Relaxed point defects in SrCa3Hf4O12 (Pmc21)

Each is one defect in a periodic cell, named by the atoms that it adds and removes. Nearby atoms may have rearranged, and its site needn't be the most stable one. Unless it was free, the lattice is the bulk crystal's, which may come from another functional.

One O vacancy (Ca24Hf32O95Sr8), relaxed in r2SCAN:
159
Lattice="0 0 -11.5045 0 11.2161 5.7523 16.0436 0 11.5045" pbc="T T T"
Sr 0.003 1.361 -8.627
O 0.009 3.838 -8.363
O 1.712 0.256 -7.23
O 1.724 5.865 -7.232
O 2.437 3.071 -6.727
O 4.054 0.837 -5.761
Sr 0.008 4.266 -5.762
Sr 0.004 9.872 -5.75
Hf 2.066 1.396 -5.54
Hf 6.037 1.409 -5.538
Hf 2.073 7 -5.531
O 0 1.811 -5.442
O 0.001 7.411 -5.448
Ca 4.027 4.145 -5.265
O 1.711 5.361 -4.339
O 1.721 10.965 -4.347
O 2.453 2.552 -3.85
O 5.586 2.53 -3.83
O 2.454 8.151 -3.838
Sr 0.001 1.345 -2.876
Ca 8.023 1.324 -2.939
O 4.055 4.783 -2.872
Sr 0.012 6.943 -2.871
O 4.057 10.384 -2.87
Hf 6.039 4.201 -2.666
Hf 2.069 9.824 -2.653
O 0.002 3.8 -2.551
Hf 2.071 4.213 -2.65
O 0.004 9.401 -2.559
Ca 4.034 1.467 -2.383
O 8.023 3.615 -2.442
Ca 4.042 7.073 -2.374
O 1.717 0.258 -1.473
O 6.476 0.268 -1.488
O 9.572 0.271 -1.486
O 6.465 5.88 -1.489
O 9.569 5.88 -1.487
O 1.706 5.833 -1.423
O 2.479 3.037 -0.99
O 5.606 3.071 -0.96
O 2.45 8.662 -0.96
O 10.448 3.086 -0.942
O 5.589 8.689 -0.947
Ca 8.024 4.283 -0.068
Ca 8.022 9.897 -0.063
O 4.059 0.831 0.01
O 11.988 0.831 0.006
Sr 0.005 4.275 0.022
O 4.053 6.445 0.014
Sr 0.005 9.853 0.009
Hf 2.07 1.394 0.216
Hf 6.043 1.403 0.215
Hf 10.007 1.408 0.218
Hf 13.975 1.393 0.222
Hf 2.074 6.987 0.249
Hf 6.039 7.018 0.22
Hf 10.003 7.019 0.217
O 0 1.807 0.31
O 0.014 7.368 0.348
O 8.024 1.996 0.443
O 8.021 7.608 0.444
Ca 4.062 4.141 0.476
Ca 12.011 4.156 0.492
Ca 4.031 9.761 0.487
O 6.471 5.332 1.383
O 9.571 5.337 1.389
O 6.468 10.946 1.386
O 9.57 10.946 1.389
O 1.719 10.965 1.398
O 5.593 2.524 1.927
O 10.45 2.522 1.936
O 13.593 2.535 1.919
O 2.44 2.576 1.895
O 5.59 8.132 1.932
O 10.451 8.131 1.934
O 2.448 8.162 1.907
Ca 8.026 1.321 2.813
Ca 8.024 6.932 2.815
O 4.051 4.767 2.873
O 11.983 4.774 2.883
O 4.056 10.388 2.877
O 11.987 10.386 2.875
Hf 2.072 4.246 3.068
Hf 6.041 4.197 3.092
Hf 10.004 4.198 3.094
Hf 13.969 4.219 3.092
Hf 2.071 9.835 3.096
Hf 6.037 9.806 3.093
Hf 10.005 9.808 3.093
O 0 9.435 3.187
O 8.02 3.609 3.319
Ca 4.015 7.055 3.349
O 8.022 9.219 3.315
Ca 4.026 1.468 3.361
Ca 12.011 1.454 3.367
Ca 12.009 7.067 3.373
O 6.477 0.27 4.264
O 9.574 0.272 4.265
O 14.333 0.257 4.275
O 6.472 5.88 4.26
O 9.571 5.88 4.266
O 14.313 5.856 4.284
O 5.588 3.084 4.802
O 10.451 3.087 4.812
O 13.603 3.062 4.786
O 2.446 8.675 4.788
O 5.593 8.697 4.81
O 10.452 8.693 4.809
O 13.597 8.672 4.79
Ca 8.025 4.286 5.691
O 4.055 6.439 5.749
Ca 8.024 9.892 5.687
O 11.989 0.836 5.752
O 11.987 6.443 5.76
Hf 10.006 1.411 5.97
Hf 13.979 1.389 5.972
Hf 6.036 7.018 5.964
Hf 10.004 7.017 5.971
Hf 13.975 6.997 5.98
O 8.021 1.998 6.192
Ca 12.019 4.148 6.244
O 8.021 7.606 6.191
Ca 4.034 9.758 6.246
Ca 12.012 9.757 6.247
O 6.474 5.339 7.137
O 9.571 5.338 7.142
O 6.476 10.941 7.14
O 9.574 10.943 7.143
O 14.333 5.348 7.155
O 14.329 10.957 7.152
O 10.452 2.524 7.686
O 13.596 2.543 7.666
O 5.593 8.132 7.683
O 10.451 8.131 7.686
O 13.595 8.149 7.67
O 11.991 4.774 8.63
Ca 8.019 6.93 8.563
O 11.991 10.377 8.636
Hf 10.008 4.201 8.845
Hf 6.039 9.808 8.845
Hf 10.006 9.806 8.847
Hf 13.981 4.216 8.854
Hf 13.982 9.826 8.851
Ca 12.013 1.462 9.123
Ca 12.013 7.065 9.119
O 8.022 9.217 9.072
O 14.319 0.264 10.026
O 14.327 5.87 10.027
O 13.58 3.063 10.542
O 10.451 8.695 10.564
O 13.608 8.676 10.55
O 11.985 6.448 11.502
Hf 13.972 6.994 11.729
Ca 12.014 9.759 11.994
O 14.287 5.336 12.892
O 14.326 10.955 12.9
O 13.596 8.15 13.422
Sr 16.018 6.982 14.424
Hf 13.972 9.832 14.602
